Relaxed surfaces of TiNbN2 (P4/mmm)

Miller indices refer to the conventional cell with roughly a = 3.1 Å, c = 4.4 Å. A slab's termination, or an adsorbate's site, needn't be the most stable one. Unless it was free, the lattice is the bulk crystal's, which may come from another functional.

A (110) slab (14 N, 7 Nb and 7 Ti atoms), relaxed in r2SCAN with the first 12 atoms held:
28
Lattice="4.3236 0 0 0 4.3353 0 0 0 27.786" pbc="T T F"
Ti 0 0 11.725
N 2.162 0 11.725
N 0 2.168 11.725
Nb 2.162 2.168 11.725
N 0 0 13.893
Nb 2.162 0 13.893
Ti 0 2.168 13.893
N 2.162 2.168 13.893
Ti 0 0 16.061
N 2.162 0 16.061
N 0 2.168 16.061
Nb 2.162 2.168 16.061
N 2.162 0 7.226
N 0 2.168 7.342
Ti 0 0 7.546
Nb 2.162 2.168 7.523
Nb 2.162 0 9.488
N 0 0 9.575
Ti 0 2.168 9.577
N 2.162 2.168 9.572
N 0 0 18.211
Ti 0 2.168 18.209
N 2.162 2.168 18.214
Nb 2.162 0 18.298
Ti 0 0 20.24
Nb 2.162 2.168 20.263
N 0 2.168 20.444
N 2.162 0 20.56

A (001) slab (8 N, 4 Nb and 4 Ti atoms), relaxed in r2SCAN with the first 8 atoms held:
16
Lattice="3.0655 0 0 0 3.0655 0 0 0 29.9126" pbc="T T F"
Ti 0 0 11.714
N 1.533 1.533 11.714
N 0 0 13.875
Nb 1.533 1.533 13.875
Ti 0 0 16.037
N 1.533 1.533 16.037
N 0 0 18.199
Nb 1.533 1.533 18.199
N 1.533 1.533 7.311
Ti 0 0 7.513
Nb 1.533 1.533 9.529
N 0 0 9.553
Ti 0 0 20.386
N 1.533 1.533 20.353
Nb 1.533 1.533 22.382
N 0 0 22.659
